Relaxed surfaces of Rh3BiSn2 (P-62m)

Miller indices refer to the conventional cell with roughly a = 5.7 Å, c = 8.8 Å. A slab's termination, or an adsorbate's site, needn't be the most stable one. Unless it was free, the lattice is the bulk crystal's, which may come from another functional.

A (0001) slab (8 Bi, 24 Rh and 16 Sn atoms), relaxed in r2SCAN with the first 28 atoms held:
48
Lattice="5.6419 0 0 0 9.7721 0 0 0 32.0995" pbc="T T F"
Sn 2.821 1.629 11.64
Sn 0 3.257 11.64
Sn 0 6.515 11.64
Sn 2.821 8.143 11.64
Sn 0 0 13.725
Sn 2.821 4.886 13.725
Rh 2.597 0 13.764
Rh 4.343 2.249 13.764
Rh 1.522 2.637 13.764
Rh 5.418 4.886 13.764
Rh 1.522 7.136 13.764
Rh 4.343 7.523 13.764
Bi 2.821 1.629 16.05
Bi 0 3.257 16.05
Bi 0 6.515 16.05
Bi 2.821 8.143 16.05
Rh 2.597 0 18.336
Rh 4.343 2.249 18.336
Rh 1.522 2.637 18.336
Rh 5.418 4.886 18.336
Rh 1.522 7.136 18.336
Rh 4.343 7.523 18.336
Sn 0 0 18.374
Sn 2.821 4.886 18.374
Sn 2.821 1.629 20.46
Sn 0 3.257 20.46
Sn 0 6.515 20.46
Sn 2.821 8.143 20.46
Bi 0.012 6.399 7.38
Bi 2.833 8.259 7.38
Sn 5.636 0.162 9.403
Sn 2.815 4.724 9.403
Rh 1.635 7.06 9.532
Rh 4.456 7.598 9.532
Rh 2.64 0.028 9.555
Rh 4.215 2.376 9.612
Rh 1.394 2.51 9.612
Rh 5.461 4.858 9.555
Rh 5.461 4.915 22.545
Rh 1.394 7.262 22.487
Rh 4.215 7.396 22.487
Rh 2.64 9.744 22.545
Rh 4.456 2.174 22.567
Rh 1.635 2.712 22.567
Sn 2.815 5.048 22.697
Sn 5.636 9.61 22.697
Bi 2.833 1.513 24.719
Bi 0.012 3.373 24.719

A (0001) slab (4 Bi, 12 Rh and 8 Sn atoms), relaxed in r2SCAN with the first 12 atoms held:
24
Lattice="5.6419 0 0 -2.821 4.886 0 0 0 29.8135" pbc="T T F"
Sn 2.821 1.629 11.64
Sn 0 3.257 11.64
Sn 0 0 13.725
Rh 2.597 0 13.764
Rh -1.299 2.249 13.764
Rh 1.522 2.637 13.764
Bi 2.821 1.629 16.05
Bi 0 3.257 16.05
Rh 2.597 0 18.336
Rh -1.299 2.249 18.336
Rh 1.522 2.637 18.336
Sn 0 0 18.374
Bi 2.821 1.629 7.254
Bi 0 3.257 7.254
Sn 0 0 9.535
Rh 2.608 0 9.532
Rh -1.304 2.258 9.532
Rh 1.517 2.628 9.532
Sn 2.821 1.629 20.48
Sn 0 3.257 20.48
Rh 2.689 0 22.502
Rh -1.345 2.329 22.502
Rh 1.476 2.557 22.502
Sn 0 0 22.746
